Relaxed structures: BeCuAgGeSe4

In BeCuAgGeSe4, every Se atom was replaced by S or Te. Each began in the structure of BeCuAgGeSe4, and the atoms and the lattice relaxed within its symmetry.

BeCuAgGeS4 (I-4), relaxed in PBEsol:
{"group": "I-4", "cell": {"a": 5.101, "c": 11.087}, "sites": [["Ag", "2d", 0, 0.5, 0.75], ["Be", "2a", 0, 0, 0], ["Cu", "2c", 0, 0.5, 0.25], ["Ge", "2b", 0, 0, 0.5], ["S", "8g", 0.2226, 0.745, 0.1134]]}

BeCuAgGeS4 (I-4), relaxed in r2SCAN+SOC:
{"group": "I-4", "cell": {"a": 5.116, "c": 11.284}, "sites": [["Ag", "2d", 0, 0.5, 0.75], ["Be", "2a", 0, 0, 0], ["Cu", "2c", 0, 0.5, 0.25], ["Ge", "2b", 0, 0, 0.5], ["S", "8g", 0.2247, 0.7428, 0.1114]]}

BeCuAgGeTe4 (I-4), relaxed in PBEsol:
{"group": "I-4", "cell": {"a": 5.913, "c": 12.143}, "sites": [["Ag", "2d", 0, 0.5, 0.75], ["Be", "2a", 0, 0, 0], ["Cu", "2c", 0, 0.5, 0.25], ["Ge", "2b", 0, 0, 0.5], ["Te", "8g", 0.2222, 0.7529, 0.1223]]}

BeCuAgGeTe4 (I-4), relaxed in r2SCAN+SOC:
{"group": "I-4", "cell": {"a": 5.954, "c": 12.326}, "sites": [["Ag", "2d", 0, 0.5, 0.75], ["Be", "2a", 0, 0, 0], ["Cu", "2c", 0, 0.5, 0.25], ["Ge", "2b", 0, 0, 0.5], ["Te", "8g", 0.224, 0.7505, 0.1211]]}

BeCuAgGeTe4 (I-4), relaxed in HSE06:
{"group": "I-4", "cell": {"a": 5.915, "c": 12.469}, "sites": [["Ag", "2d", 0, 0.5, 0.75], ["Be", "2a", 0, 0, 0], ["Cu", "2c", 0, 0.5, 0.25], ["Ge", "2b", 0, 0, 0.5], ["Te", "8g", 0.2275, 0.7493, 0.1187]]}

BeCuAgGeS4 (I-4), held on the lattice of BeCuAgGeSe4, relaxed in r2SCAN:
{"group": "I-4", "cell": {"a": 5.429, "c": 11.779}, "sites": [["Ag", "2d", 0, 0.5, 0.75], ["Be", "2a", 0, 0, 0], ["Cu", "2c", 0, 0.5, 0.25], ["Ge", "2b", 0, 0, 0.5], ["S", "8g", 0.2304, 0.7377, 0.1099]]}

BeCuAgGeS4 (I-4), held on the lattice of BeCuAgGeSe4, relaxed in PBEsol:
{"group": "I-4", "cell": {"a": 5.418, "c": 11.574}, "sites": [["Ag", "2d", 0, 0.5, 0.75], ["Be", "2a", 0, 0, 0], ["Cu", "2c", 0, 0.5, 0.25], ["Ge", "2b", 0, 0, 0.5], ["S", "8g", 0.2278, 0.7403, 0.1129]]}

BeCuAgGeS4 (I-4), held on the lattice of BeCuAgGeSe4, relaxed in r2SCAN+SOC:
{"group": "I-4", "cell": {"a": 5.43, "c": 11.773}, "sites": [["Ag", "2d", 0, 0.5, 0.75], ["Be", "2a", 0, 0, 0], ["Cu", "2c", 0, 0.5, 0.25], ["Ge", "2b", 0, 0, 0.5], ["S", "8g", 0.2304, 0.7377, 0.1099]]}

BeCuAgGeS4 (I-4), held on the lattice of BeCuAgGeSe4, relaxed in HSE06:
{"group": "I-4", "cell": {"a": 5.407, "c": 11.936}, "sites": [["Ag", "2d", 0, 0.5, 0.75], ["Be", "2a", 0, 0, 0], ["Cu", "2c", 0, 0.5, 0.25], ["Ge", "2b", 0, 0, 0.5], ["S", "8g", 0.2342, 0.7393, 0.1067]]}
